Relaxed point defects in CdIn2GeN4 (Pmn21)

Each is one defect in a periodic cell, named by the atoms that it adds and removes. Nearby atoms may have rearranged, and its site needn't be the most stable one. Unless it was free, the lattice is the bulk crystal's, which may come from another functional.

N in place of one Cd atom (Cd7Ge8In16N33, charge -1), loosely relaxed in r2SCAN:
64
Lattice="6.9923 5.8776 -5.5826 6.9923 -5.8776 -5.5826 -6.9923 5.8776 -5.5826" pbc="T T T"
N 8.523 3.998 -14.55
N 5.443 3.98 -14.539
Cd 3.455 4.913 -13.906
Ge 6.974 4.869 -13.911
N 6.997 4.718 -12.045
N 5.123 1.899 -11.786
N 8.957 1.945 -11.811
N 2.121 2.019 -11.785
N 2.008 7.839 -11.683
N 3.504 5.159 -11.642
In 5.22 3.953 -11.169
In 8.774 3.987 -11.168
Cd 7.011 0.941 -11.119
Ge 3.55 1.096 -11.133
In 1.77 3.965 -11.116
Ge 3.523 6.942 -11.091
In 1.756 9.962 -11.113
Ge 10.301 0.948 -11.036
N 3.539 1.171 -9.256
N 10.411 1.145 -9.194
N 3.529 7.038 -9.198
N 8.556 3.978 -9.057
N 5.466 -1.882 -8.972
N 8.498 -1.941 -8.979
N -1.534 3.947 -8.995
N 1.537 3.973 -8.971
N 5.435 3.991 -9.044
N -0.005 6.628 -8.886
N -0.047 0.767 -8.824
N 6.993 0.792 -8.844
Cd 3.501 -0.897 -8.359
In 1.695 1.881 -8.447
Ge 7.001 4.791 -8.374
Cd -3.498 4.949 -8.37
In -1.746 7.802 -8.365
In 1.717 7.813 -8.38
Ge 7.01 -1.008 -8.329
In -1.748 1.889 -8.339
In 5.259 1.989 -8.269
Ge 0.004 4.834 -8.336
Cd 3.494 4.927 -8.342
In 8.688 1.995 -8.234
N 7.027 4.224 -6.65
N 7.026 -1.082 -6.459
N 0.001 4.739 -6.466
N -1.942 1.937 -6.161
N 1.954 1.862 -6.248
N 3.539 -0.754 -6.09
N 4.998 1.999 -6.135
N 3.395 5.082 -6.059
N -3.475 5.168 -6.091
N 5.065 -4.241 -5.99
N 5.999 -5.034 -5.686
In 5.295 -1.867 -5.559
Cd 0.014 0.922 -5.59
Cd 6.976 1.055 -5.583
In -1.77 3.993 -5.562
Ge 3.503 1.067 -5.545
In 1.724 3.866 -5.547
In 5.293 4.202 -5.516
N 3.473 1.149 -3.674
N 0.018 0.732 -3.281
In -1.655 1.941 -2.84
In 1.727 1.887 -2.661

N in place of one Cd atom (Cd7Ge8In16N33, charge +2, atomic moments summing to 0.7 μB), loosely relaxed in r2SCAN:
64
Lattice="6.9923 5.8776 -5.5826 6.9923 -5.8776 -5.5826 -6.9923 5.8776 -5.5826" pbc="T T T"
N 8.502 3.988 -14.568
N 5.423 3.951 -14.527
Ge 6.965 4.777 -13.884
Cd 3.448 4.916 -13.874
N 6.99 4.69 -12.024
N 2.042 1.96 -11.782
N 9.089 1.975 -11.793
N 5.103 1.928 -11.738
N 1.921 7.925 -11.728
N 3.452 5.192 -11.641
N 13.264 0.434 -11.367
Cd 7.023 0.945 -11.144
Ge 3.518 1.094 -11.138
In 1.755 3.93 -11.129
In 5.179 3.993 -11.131
In 8.758 3.993 -11.065
Cd 0.034 6.827 -11.12
Ge 3.465 6.989 -11.117
In 1.722 10.012 -11.104
Ge 10.35 0.904 -11.021
N 3.535 1.135 -9.264
N 10.466 1.154 -9.22
N 3.497 7.056 -9.244
N 5.44 -1.911 -8.954
N 8.514 -1.919 -8.988
N -1.547 3.963 -8.972
N 1.521 3.968 -8.981
N 5.424 4.01 -8.955
N 7.013 0.759 -8.878
N 8.471 4.004 -8.88
N 0.009 6.631 -8.853
N -0.023 0.742 -8.664
In 1.768 1.917 -8.427
In 5.278 1.931 -8.364
Cd -3.508 4.977 -8.352
Cd 3.449 4.961 -8.368
Ge 6.926 4.963 -8.44
In 1.733 7.814 -8.36
Ge 6.994 -1.039 -8.346
Cd 3.489 -0.927 -8.34
In -1.761 1.934 -8.329
In 8.694 1.947 -8.28
Ge 0.008 4.835 -8.321
In -1.734 7.766 -8.301
N 7 -1.137 -6.475
N -0.022 4.743 -6.455
N 6.784 5.234 -6.423
N 5.487 -4.57 -6.285
N 2.008 1.882 -6.264
N 5.076 1.915 -6.206
N -1.986 1.956 -6.187
N 3.524 -0.786 -6.062
N 3.43 5.068 -6.069
N -3.513 5.17 -6.099
Cd 0.012 0.958 -5.692
In 5.303 -1.823 -5.495
Ge 3.519 1.043 -5.549
In 1.684 3.871 -5.542
In 5.102 3.899 -5.457
In -1.801 4 -5.545
N 3.51 1.169 -3.692
N 0.072 0.813 -3.452
In -1.661 1.891 -2.901
In 1.758 1.92 -2.698

N in place of one Cd atom (Cd7Ge8In16N33, charge +4, atomic moments summing to 0.7 μB), loosely relaxed in r2SCAN:
64
Lattice="6.9923 5.8776 -5.5826 6.9923 -5.8776 -5.5826 -6.9923 5.8776 -5.5826" pbc="T T T"
N 5.429 3.954 -14.473
N 8.5 3.963 -14.488
Cd 3.461 4.917 -13.852
Ge 6.968 4.858 -13.871
N 6.975 4.681 -11.994
N 2.144 2.03 -11.842
N 9 1.952 -11.778
N 5.015 1.946 -11.744
N 1.918 7.901 -11.72
N 3.439 5.174 -11.621
Ge 3.537 1.035 -11.066
Cd 6.951 0.96 -11.117
In 1.724 3.995 -11.071
In 5.169 3.998 -11.132
In 8.763 3.984 -11.112
Cd 0.028 6.859 -11.119
Ge 3.458 6.971 -11.117
In 1.833 9.908 -10.981
Ge 10.162 0.853 -10.945
N 3.498 1.143 -9.228
N 10.454 1.157 -9.193
N 3.475 7.038 -9.235
N 8.518 -1.898 -8.996
N 5.443 -1.846 -9.001
N 7.001 0.782 -8.869
N -1.551 3.956 -8.936
N 1.523 3.95 -8.946
N 5.422 3.983 -8.937
N 8.523 3.982 -8.926
N -0.008 6.615 -8.867
N -0.019 0.726 -8.847
Ge 6.971 4.881 -8.614
Ge 6.999 -1.018 -8.351
In -1.693 1.888 -8.357
In 1.688 1.875 -8.397
Cd 3.453 4.95 -8.364
Cd 3.484 -0.928 -8.324
In 5.251 1.914 -8.33
In 8.688 1.948 -8.262
Ge 0.009 4.832 -8.31
Cd -3.509 4.973 -8.337
In -1.726 7.764 -8.302
In 1.704 7.785 -8.338
N 7.003 -1.132 -6.484
N -0.009 4.786 -6.448
N 6.873 5.149 -6.314
N 5.813 -4.508 -6.211
N -1.996 1.947 -6.171
N 1.98 1.899 -6.228
N 5.053 1.906 -6.187
N 6.387 6.249 -6.162
N 3.494 -0.755 -6.071
N 3.48 5.096 -6.083
N -3.538 5.161 -6.096
Cd 0.002 0.949 -5.73
In 1.684 3.888 -5.56
In -1.785 4.011 -5.602
Ge 3.482 1.057 -5.542
In 5.294 -1.62 -5.427
In 5.047 3.848 -5.369
N 3.512 1.159 -3.682
N 0.035 0.792 -3.364
In -1.681 1.972 -3.11
In 1.755 1.936 -2.793

N in place of one Cd atom (Cd7Ge8In16N33, charge -2, atomic moments summing to 0.7 μB), loosely relaxed in r2SCAN:
64
Lattice="6.9923 5.8776 -5.5826 6.9923 -5.8776 -5.5826 -6.9923 5.8776 -5.5826" pbc="T T T"
N 5.461 4.019 -14.559
N 8.539 3.994 -14.543
Ge 6.996 4.87 -13.883
N 6.992 4.692 -12.023
N 5.113 1.891 -11.808
N 2.109 1.996 -11.758
N 8.889 1.95 -11.81
N 3.498 5.134 -11.658
N 2.009 7.808 -11.689
N 12.95 0.847 -11.503
In 5.213 3.934 -11.165
In 8.786 3.992 -11.173
Cd 6.989 0.936 -11.102
Ge 10.31 1.017 -11.083
Ge 3.557 1.087 -11.121
In 1.759 3.954 -11.115
Ge 3.524 6.919 -11.103
In 1.761 9.932 -11.111
N 3.571 1.177 -9.242
N 10.416 1.157 -9.222
N 3.52 7.02 -9.224
N 8.58 3.983 -9.068
N 5.469 -1.926 -8.956
N 8.499 -1.948 -8.954
N -1.528 3.945 -8.972
N 1.536 3.978 -8.964
N 5.44 3.995 -9.046
N -0.01 6.627 -8.882
N 6.988 0.778 -8.826
N 0.012 0.768 -8.707
Cd 3.525 -0.897 -8.352
In -1.725 1.866 -8.377
In 1.734 1.892 -8.418
Ge 7.019 4.791 -8.384
Cd -3.481 4.948 -8.356
In -1.741 7.835 -8.396
In 1.722 7.801 -8.382
Ge 6.997 -1.027 -8.31
Cd 10.45 -0.947 -8.346
Ge 0.001 4.835 -8.32
Cd 3.497 4.93 -8.329
In 5.28 2.013 -8.215
In 8.688 2.002 -8.235
N 7.055 4.082 -6.701
N 6.997 -1.106 -6.438
N -0.007 4.729 -6.447
N 4.936 -4.093 -6.153
N -1.948 1.915 -6.184
N 1.964 1.878 -6.22
N 3.55 -0.744 -6.08
N 4.996 2.044 -6.094
N 3.361 5.128 -6.064
N -3.469 5.15 -6.068
Cd 0.015 0.919 -5.605
Cd 6.957 1.052 -5.586
In 5.271 -1.94 -5.536
Ge 3.515 1.081 -5.528
In 1.735 3.882 -5.524
In -1.768 3.953 -5.542
In 5.352 4.423 -5.538
N 3.468 1.15 -3.652
N 0.017 0.723 -3.309
In -1.684 1.885 -2.764
In 1.706 1.871 -2.638

N in place of one Ge atom (Cd8Ge7In16N33, charge +1), loosely relaxed in r2SCAN:
64
Lattice="6.9923 5.8776 -5.5826 6.9923 -5.8776 -5.5826 -6.9923 5.8776 -5.5826" pbc="T T T"
N 5.46 3.859 -14.522
N 8.502 3.857 -14.52
Ge 6.981 4.779 -13.892
Cd 3.494 4.935 -13.942
N 6.981 4.735 -12.022
N 5.018 1.89 -11.753
N 8.943 1.89 -11.752
N 1.939 1.984 -11.745
N 1.934 7.771 -11.745
N 3.467 5.118 -11.639
Cd 6.98 0.905 -11.188
Ge 3.455 1.074 -11.104
Ge 10.507 1.076 -11.104
In 5.214 3.95 -11.126
In 1.695 4.025 -11.065
In 8.749 3.951 -11.127
Cd -0.011 6.778 -11.122
Ge 3.493 6.926 -11.118
In 1.742 9.821 -11.096
N 3.427 1.207 -9.229
N 10.535 1.207 -9.229
N 3.503 7.016 -9.247
N 5.456 -1.872 -9.078
N 8.508 -1.873 -9.078
N 5.44 3.968 -8.968
N 8.526 3.97 -8.967
N -0.011 0.694 -8.891
N 6.982 0.773 -8.917
N -1.26 4.109 -8.845
N 1.237 4.107 -8.847
N -0.012 6.242 -8.791
Ge 6.982 -1.022 -8.387
Cd 3.476 -0.943 -8.36
In -1.664 1.944 -8.318
In 1.642 1.947 -8.318
In 5.243 1.916 -8.329
In 8.719 1.917 -8.329
N -0.014 4.803 -8.336
Ge 6.983 4.844 -8.313
Cd -3.505 4.955 -8.333
Cd 3.49 4.957 -8.334
In -1.732 7.661 -8.313
In 1.708 7.657 -8.312
N -0.013 4.73 -6.806
N 6.982 -1.142 -6.521
N 6.981 4.721 -6.445
N 5.031 -3.892 -6.16
N -1.97 1.927 -6.188
N 1.947 1.927 -6.187
N 5.036 1.895 -6.163
N 3.503 -0.759 -6.058
N -3.543 5.15 -6.062
N 3.519 5.152 -6.064
In -1.766 4.003 -5.66
In 1.743 4.004 -5.662
Cd 6.982 -4.939 -5.587
In 5.277 -1.85 -5.48
Cd -0.012 0.934 -5.519
Ge 3.479 1.048 -5.536
In 5.227 3.945 -5.515
N 3.467 1.137 -3.666
N -0.012 0.777 -3.246
In -1.744 1.976 -2.751
In 1.722 1.973 -2.755

N in place of one In atom (Cd8Ge8In15N33, charge +2), loosely relaxed in r2SCAN:
64
Lattice="6.9923 5.8776 -5.5826 6.9923 -5.8776 -5.5826 -6.9923 5.8776 -5.5826" pbc="T T T"
N 8.488 3.923 -14.564
N 5.442 3.871 -14.512
Ge 6.97 4.838 -13.918
Cd 3.473 4.892 -13.93
N 7.01 4.702 -12.036
N 1.89 1.898 -11.832
N 1.944 7.79 -11.767
N 4.972 1.878 -11.724
N 8.931 1.897 -11.74
N 3.469 5.101 -11.624
In 5.232 3.941 -11.159
Cd 6.978 0.934 -11.127
Ge 10.476 1.035 -11.104
Ge 3.379 1.116 -11.111
In 1.796 3.873 -11.08
In 8.765 3.955 -11.109
Cd 0.065 6.751 -11.116
Ge 3.46 6.914 -11.115
In 1.707 9.828 -11.121
Cd -0.02 0.935 -11.022
N 10.47 1.097 -9.24
N 3.476 7.007 -9.244
N 8.494 -1.957 -9.06
N 3.236 1.516 -8.988
N -1.535 3.913 -8.98
N 5.506 3.941 -9.017
N 8.566 3.975 -8.953
N 5.388 -1.866 -8.906
N 6.989 0.725 -8.862
N -0.006 0.712 -8.83
N 1.83 3.447 -8.804
N 0.048 6.493 -8.835
Cd 3.364 -0.881 -8.383
In -1.766 7.713 -8.359
Ge 6.991 -1.074 -8.323
In -1.702 1.83 -8.349
In 5.356 1.948 -8.296
In 8.741 1.905 -8.333
Ge 7.014 4.844 -8.34
Cd -3.503 4.964 -8.32
Cd 3.661 5.001 -8.327
In 1.727 7.781 -8.303
N 2.417 2.346 -8.239
Ge -0.089 4.747 -8.212
N 2.328 2.151 -6.91
N 6.979 4.768 -6.48
N 7.041 -1.206 -6.435
N -0.04 4.685 -6.391
N 5.011 -3.976 -6.176
N -2.026 1.945 -6.192
N 5.155 1.922 -6.175
N 3.499 -0.761 -6.141
N 3.519 5.112 -6.093
N -3.535 5.177 -5.928
Ge 3.62 1.021 -5.703
In 5.232 -1.937 -5.568
Cd -0.178 0.854 -5.62
In 1.783 3.976 -5.619
In -1.819 3.949 -5.464
In 5.262 3.983 -5.494
N 3.428 1.178 -3.837
N -0.029 0.756 -3.367
In 1.692 1.896 -2.803
In -1.751 1.932 -2.731

N in place of one In atom (Cd8Ge8In15N33, charge -2), loosely relaxed in r2SCAN:
64
Lattice="6.9923 5.8776 -5.5826 6.9923 -5.8776 -5.5826 -6.9923 5.8776 -5.5826" pbc="T T T"
N 5.44 3.862 -14.529
N 8.564 3.965 -14.521
Ge 6.963 4.79 -13.921
Cd 3.526 4.95 -13.939
N 1.909 1.955 -11.999
N 6.978 4.656 -12.041
N 8.969 1.912 -11.756
N 5.015 1.898 -11.691
N 3.519 5.132 -11.67
N 1.967 7.786 -11.747
Ge 3.387 1.081 -11.343
Cd 7.015 0.931 -11.108
Cd 0.057 0.956 -11.113
Ge 10.514 1.059 -11.102
In 1.753 3.948 -11.139
In 5.218 3.959 -11.079
In 8.754 3.961 -11.107
Cd 0 6.819 -11.1
Ge 3.515 6.924 -11.114
In 1.744 9.823 -11.086
N 3.104 1.403 -9.374
N 10.51 1.181 -9.238
N 3.536 7.051 -9.25
N 1.617 4.136 -9.052
N 5.482 -1.903 -8.974
N 8.552 -1.83 -8.991
N -0.121 0.61 -8.952
N 8.527 3.944 -8.955
N -1.481 3.953 -8.974
N 7.011 0.769 -8.851
N 5.453 3.87 -8.935
N 2.092 1.811 -8.826
N 0.025 6.659 -8.832
In -1.632 1.889 -8.361
Ge 0.075 4.83 -8.358
Cd 3.517 4.919 -8.352
Ge 7.021 -1.026 -8.324
Cd 3.519 -0.888 -8.308
In 5.193 1.801 -8.278
In 8.743 1.9 -8.317
Cd -3.466 4.815 -8.302
Ge 6.975 4.796 -8.315
In -1.698 7.746 -8.269
In 1.772 7.779 -8.324
N 6.982 -1.117 -6.459
N 0.015 4.755 -6.476
N 6.993 4.708 -6.444
N 5.044 -3.95 -6.189
N -1.971 1.94 -6.207
N 5.011 1.908 -6.118
N 3.533 5.147 -6.075
N 3.494 -0.76 -6.05
N -3.51 5.125 -5.992
Cd -0.003 0.917 -5.714
In 1.792 3.973 -5.606
In 5.244 -1.913 -5.532
N 1.916 1.898 -5.54
In -1.723 3.965 -5.538
In 5.231 3.958 -5.505
Ge 3.513 1.015 -5.408
N 3.609 0.979 -3.529
N -0.056 0.682 -3.331
In 1.716 1.905 -3.064
In -1.693 1.91 -2.75

N in place of one In atom (Cd8Ge8In15N33, charge +3, atomic moments summing to 0.7 μB), loosely relaxed in r2SCAN:
64
Lattice="6.9923 5.8776 -5.5826 6.9923 -5.8776 -5.5826 -6.9923 5.8776 -5.5826" pbc="T T T"
N 8.516 3.925 -14.559
N 5.437 3.876 -14.515
Ge 6.981 4.731 -13.889
Cd 3.457 4.886 -13.92
N 7.027 4.738 -12.028
N 1.906 1.913 -11.834
N 1.956 7.793 -11.767
N 4.983 1.892 -11.727
N 8.938 1.903 -11.736
N 3.485 5.107 -11.626
In 5.238 3.948 -11.151
Cd 6.986 0.936 -11.124
Cd 0.001 0.961 -11.15
Ge 10.479 1.032 -11.105
Ge 3.392 1.125 -11.111
In 1.804 3.892 -11.088
In 8.78 3.954 -11.094
Cd 0.066 6.761 -11.121
Ge 3.465 6.914 -11.11
In 1.724 9.827 -11.126
N 10.475 1.086 -9.237
N 3.487 7.002 -9.241
N 8.498 -1.954 -9.06
N -0.219 0.596 -8.968
N 3.216 1.507 -8.992
N -1.525 3.933 -8.981
N 5.511 3.938 -9.014
N 5.399 -1.869 -8.902
N 6.99 0.725 -8.865
N 8.572 3.972 -8.944
N 1.804 3.439 -8.813
N 0.055 6.502 -8.84
Cd 3.402 -0.887 -8.372
In -1.761 7.698 -8.355
Ge 6.998 -1.071 -8.321
In -1.785 1.907 -8.311
In 5.351 1.942 -8.304
In 8.733 1.902 -8.331
Ge 7.019 4.833 -8.33
Cd -3.506 4.98 -8.314
Cd 3.669 4.997 -8.325
In 1.745 7.767 -8.298
N 2.39 2.337 -8.246
Ge -0.073 4.757 -8.211
N 2.286 2.129 -6.917
N 6.984 4.756 -6.468
N 7.047 -1.198 -6.434
N -0.033 4.692 -6.392
N 5.014 -3.971 -6.167
N 5.145 1.922 -6.185
N -2.009 1.951 -6.173
N 3.5 -0.761 -6.135
N 3.52 5.111 -6.093
N -3.528 5.186 -5.923
Ge 3.619 1.02 -5.699
In 5.24 -1.924 -5.57
Cd -0.185 0.863 -5.552
In 1.784 3.976 -5.617
In -1.806 3.969 -5.456
In 5.255 3.973 -5.507
N 3.437 1.186 -3.835
N -0.021 0.753 -3.329
In 1.705 1.904 -2.807
In -1.75 1.936 -2.727

N in place of one In atom (Cd8Ge8In15N33, charge +1, atomic moments summing to 0.7 μB), loosely relaxed in r2SCAN:
64
Lattice="6.9923 5.8776 -5.5826 6.9923 -5.8776 -5.5826 -6.9923 5.8776 -5.5826" pbc="T T T"
N 8.491 3.911 -14.572
N 5.442 3.828 -14.511
Ge 6.962 4.808 -13.924
Cd 3.48 4.884 -13.933
N 7.013 4.701 -12.045
N 1.883 1.912 -11.807
N 1.959 7.79 -11.766
N 4.962 1.886 -11.699
N 8.933 1.896 -11.746
N 3.464 5.103 -11.631
In 5.239 3.967 -11.156
Cd 6.977 0.92 -11.13
Ge 10.482 1.037 -11.11
Ge 3.365 1.123 -11.065
In 8.769 3.955 -11.114
Cd 0.055 6.764 -11.111
Ge 3.486 6.914 -11.115
In 1.716 9.834 -11.132
Cd -0.03 0.938 -11.028
In 1.787 3.888 -11.046
N 10.456 1.099 -9.243
N 3.494 7.004 -9.246
N 8.492 -1.946 -9.043
N 3.212 1.546 -8.962
N -1.515 3.901 -8.974
N 5.517 3.969 -9.021
N 8.578 3.977 -8.956
N 5.383 -1.856 -8.909
N 6.965 0.741 -8.856
N -0.052 0.678 -8.847
N 0.079 6.441 -8.833
N 1.804 3.536 -8.75
Cd 3.352 -0.843 -8.379
Ge 7.026 4.867 -8.366
Ge 6.983 -1.06 -8.319
In -1.722 1.828 -8.347
In 8.724 1.907 -8.332
In 5.308 1.975 -8.31
Cd -3.475 4.957 -8.327
Cd 3.635 4.976 -8.324
In -1.741 7.663 -8.339
In 1.737 7.764 -8.314
N 2.27 2.299 -8.219
Ge 0.01 4.656 -8.228
N 2.144 2.06 -6.845
N 6.986 4.773 -6.496
N 7.038 -1.194 -6.432
N -0.022 4.675 -6.39
N 5.011 -3.968 -6.197
N -1.99 1.932 -6.182
N 5.138 1.924 -6.18
N 3.501 -0.747 -6.128
N 3.53 5.115 -6.077
N -3.532 5.187 -5.931
Cd 0.02 0.951 -5.775
Ge 3.582 1.053 -5.697
In 5.231 -1.928 -5.562
In 1.801 3.953 -5.606
In -1.808 3.953 -5.475
In 5.27 3.977 -5.498
N 3.434 1.172 -3.816
N 0.004 0.77 -3.426
In -1.725 1.926 -2.764
In 1.704 1.904 -2.782

N in place of one In atom (Cd8Ge8In15N33, charge -1, atomic moments summing to 0.7 μB), loosely relaxed in r2SCAN:
64
Lattice="6.9923 5.8776 -5.5826 6.9923 -5.8776 -5.5826 -6.9923 5.8776 -5.5826" pbc="T T T"
N 5.43 3.875 -14.537
N 8.521 3.934 -14.547
Ge 6.956 4.809 -13.933
Cd 3.504 4.95 -13.941
N 6.975 4.673 -12.055
N 1.933 1.938 -11.955
N 8.958 1.919 -11.759
N 1.949 7.784 -11.765
N 5.031 1.905 -11.691
N 3.496 5.132 -11.674
Ge 3.421 1.069 -11.327
Cd 7.016 0.922 -11.129
Cd 0.052 0.954 -11.115
Ge 10.503 1.063 -11.111
In 1.746 3.939 -11.135
In 5.21 3.98 -11.115
In 8.741 3.969 -11.113
Cd -0.005 6.81 -11.099
Ge 3.499 6.926 -11.126
In 1.728 9.819 -11.106
N 3.327 1.366 -9.281
N 3.519 7.054 -9.261
N 10.499 1.176 -9.247
N 5.439 -1.877 -8.971
N 8.52 -1.82 -8.988
N -1.498 3.938 -8.973
N 5.45 3.945 -8.967
N 1.608 4.039 -9.035
N 8.518 3.956 -8.964
N -0.065 0.641 -8.943
N 6.962 0.775 -8.857
N 0.023 6.622 -8.845
N 2.314 1.752 -8.693
In -1.632 1.875 -8.367
Ge 0.068 4.793 -8.361
Cd 3.481 4.934 -8.363
Cd 3.455 -1.04 -8.294
Ge 6.991 -1.024 -8.312
In 8.739 1.906 -8.332
Cd -3.468 4.82 -8.298
Ge 6.982 4.839 -8.323
In -1.687 7.747 -8.275
In 1.75 7.76 -8.327
In 5.312 1.954 -8.244
N 6.971 -1.124 -6.451
N 0.006 4.745 -6.478
N 6.978 4.708 -6.458
N 5.039 -3.95 -6.191
N -1.982 1.934 -6.212
N 3.49 -0.751 -6.076
N 4.997 1.913 -6.143
N 3.517 5.152 -6.086
N -3.514 5.117 -5.98
Cd -0.006 0.929 -5.713
In 1.783 3.977 -5.602
In 5.232 -1.917 -5.525
N 1.911 1.907 -5.533
In -1.73 3.955 -5.546
In 5.216 3.977 -5.506
Ge 3.501 1.018 -5.42
N 3.619 0.983 -3.542
N -0.049 0.721 -3.326
In 1.732 1.917 -3.05
In -1.711 1.912 -2.751

Cd in place of one N atom (Cd9Ge8In16N31, charge +1), loosely relaxed in r2SCAN:
64
Lattice="6.9923 5.8776 -5.5826 6.9923 -5.8776 -5.5826 -6.9923 5.8776 -5.5826" pbc="T T T"
N 5.457 3.942 -14.562
N 8.527 3.959 -14.573
Ge 6.99 4.805 -13.923
N 6.986 4.69 -12.056
N 1.984 1.842 -11.751
N 8.852 1.823 -11.817
N 5.063 1.921 -11.802
N 3.446 5.195 -11.73
N 1.987 7.836 -11.68
In 1.781 3.915 -11.217
In 8.817 3.994 -11.213
In 5.122 4.065 -11.224
Ge 3.542 1.019 -11.125
Ge 10.431 0.993 -11.139
Ge 3.52 6.956 -11.106
In 1.778 9.891 -11.13
Cd 6.89 2.043 -10.413
N 3.501 1.097 -9.262
N 10.471 1.103 -9.278
N 3.524 6.961 -9.248
N 5.489 3.846 -9.058
N -1.581 3.888 -9.074
N 1.562 3.892 -9.078
N 8.49 3.856 -9.052
N 5.465 -1.967 -8.933
N 8.536 -1.99 -8.861
N -0.012 0.71 -8.891
N -0.007 6.601 -8.95
N 6.983 0.775 -8.599
Ge -0.015 4.739 -8.571
Cd 3.506 -0.983 -8.392
Cd 10.493 -0.97 -8.39
In -1.738 1.864 -8.373
In 1.719 1.865 -8.384
Ge 6.985 4.77 -8.368
Cd 3.492 4.868 -8.381
In -1.746 7.763 -8.397
In 1.738 7.782 -8.441
Ge 6.991 -1.079 -8.294
In 5.132 1.866 -8.17
In 8.82 1.87 -8.206
N 6.991 4.706 -6.499
N 6.977 -1.199 -6.438
Cd 0.216 5.864 -6.319
N 4.97 -4.038 -6.209
N -1.935 1.936 -6.212
N 1.943 1.878 -6.219
N 3.51 -0.742 -6.135
N 4.994 1.923 -6.073
N -3.429 5.101 -6.103
N 3.446 5.066 -6.098
Cd 6.968 -4.955 -5.573
In 5.195 -1.982 -5.627
Cd -0.007 0.901 -5.581
Cd 6.997 0.922 -5.649
Ge 3.466 1.021 -5.509
In -1.714 3.947 -5.484
In 5.238 3.981 -5.531
In 1.821 3.822 -5.385
N 3.459 1.082 -3.652
N -0.007 0.677 -3.329
Cd 3.487 -1.013 -2.796
In -1.715 1.847 -2.751
In 1.706 1.812 -2.706

Cd in place of one N atom (Cd9Ge8In16N31, charge +3), loosely relaxed in r2SCAN:
64
Lattice="6.9923 5.8776 -5.5826 6.9923 -5.8776 -5.5826 -6.9923 5.8776 -5.5826" pbc="T T T"
N 5.49 4.002 -14.519
N 8.561 3.973 -14.517
Ge 7.031 4.828 -13.899
N 7.068 4.866 -11.992
N 5.113 1.925 -11.769
N 8.965 1.911 -11.773
N 3.597 5.189 -11.705
N 1.917 7.803 -11.746
N 1.997 1.968 -11.622
In 1.803 4.173 -11.296
Ge 3.608 1.019 -11.159
Cd 7.05 0.902 -11.137
Ge 10.455 1.023 -11.086
In 5.254 3.938 -11.117
In 8.756 3.906 -11.055
Cd 0.007 6.823 -11.121
Ge 3.447 6.968 -11.122
In 1.798 9.846 -11.086
N 3.577 1.114 -9.281
N 3.525 7.037 -9.255
N 10.495 1.155 -9.233
In 1.733 2.091 -9.221
N 1.572 4.149 -9.115
N 5.457 -1.902 -8.999
N 8.534 -1.941 -8.976
N -1.501 3.968 -8.981
N 5.485 3.975 -8.963
N 7.009 0.759 -8.884
N 8.545 3.96 -8.929
N 0.004 6.656 -8.865
N 0.091 0.799 -8.745
Ge 6.984 -1.033 -8.369
Cd 10.5 -0.926 -8.392
Ge 0.014 4.865 -8.351
Cd 3.522 -0.932 -8.345
In -1.725 1.928 -8.343
In 5.294 1.923 -8.33
In 8.731 1.903 -8.31
Ge 7.017 4.793 -8.256
Cd -3.473 4.895 -8.338
Cd 3.54 4.963 -8.329
In -1.672 7.832 -8.308
In 1.75 7.784 -8.334
Cd 1.426 1.085 -6.694
N 6.953 -1.121 -6.506
N 0.044 4.708 -6.487
N 7.012 4.689 -6.4
N 5.046 1.942 -6.168
N -2.043 1.985 -6.222
N 4.999 -3.967 -6.12
N -3.478 5.126 -6.101
N 3.489 5.092 -6.056
N 3.476 -0.738 -6.046
Cd 6.921 -4.983 -5.667
In 1.762 3.907 -5.553
In -1.739 3.998 -5.556
In 5.257 -1.922 -5.521
In 5.238 3.982 -5.496
Ge 3.701 0.986 -5.384
Cd -0.638 0.798 -5.116
N 3.523 1.165 -3.573
N -0.011 0.76 -3.067
In 1.738 1.927 -2.67
In -1.798 1.997 -2.653

Cd in place of one N atom (Cd9Ge8In16N31, charge +5), loosely relaxed in r2SCAN:
64
Lattice="6.9923 5.8776 -5.5826 6.9923 -5.8776 -5.5826 -6.9923 5.8776 -5.5826" pbc="T T T"
N 5.44 3.968 -14.546
N 8.545 3.984 -14.521
Ge 6.964 4.766 -13.926
Cd 3.545 5.003 -13.935
N 7.064 4.781 -12.01
N 8.955 1.878 -11.775
N 5.048 1.946 -11.684
N 3.607 5.213 -11.697
N 1.941 7.806 -11.744
N 1.959 1.997 -11.602
In 1.806 4.221 -11.315
Ge 3.54 1.033 -11.099
Cd 6.988 0.95 -11.141
Ge 10.49 1.063 -11.099
In 5.229 3.978 -11.061
Cd 0.037 6.871 -11.093
Ge 3.481 6.985 -11.107
In 1.773 9.843 -11.101
In 8.721 3.819 -10.989
N 3.464 1.105 -9.184
N 10.501 1.184 -9.248
In 1.631 2.184 -9.234
N 3.51 7.055 -9.25
N 1.552 4.221 -9.131
N 5.526 -1.957 -9.016
N -1.528 3.998 -8.993
N 8.552 -1.905 -8.908
N 6.985 0.763 -8.894
N 8.539 3.942 -8.892
N 5.466 3.965 -8.927
N -0.042 6.705 -8.84
N 0.07 0.779 -8.714
Cd 3.615 -1.083 -8.492
Ge -0.01 4.906 -8.371
Ge 6.973 -1.011 -8.339
In 5.259 1.912 -8.347
In 8.724 1.882 -8.294
In -1.74 1.954 -8.322
Ge 7.006 4.801 -8.272
Cd -3.502 4.87 -8.274
Cd 3.528 4.98 -8.341
In 1.747 7.789 -8.333
In -1.711 7.849 -8.215
Cd 1.773 0.489 -7.085
N 6.935 -1.057 -6.483
N 0.034 4.693 -6.507
N 6.996 4.715 -6.41
N 5.021 -3.956 -6.174
N 4.993 1.947 -6.178
N -2.009 1.992 -6.21
N 3.415 -0.713 -6.052
N 3.527 5.137 -6.075
N -3.49 5.141 -6.042
Cd 6.908 -4.992 -5.638
In -1.74 3.994 -5.564
In 5.292 -1.963 -5.536
In 5.23 3.984 -5.518
In 1.74 4.282 -5.412
Cd -0.421 0.846 -5.315
Ge 3.884 0.882 -5.254
N 3.502 1.156 -3.524
N 0.021 0.742 -3.19
In -1.75 1.918 -2.721
In 1.702 1.936 -2.648
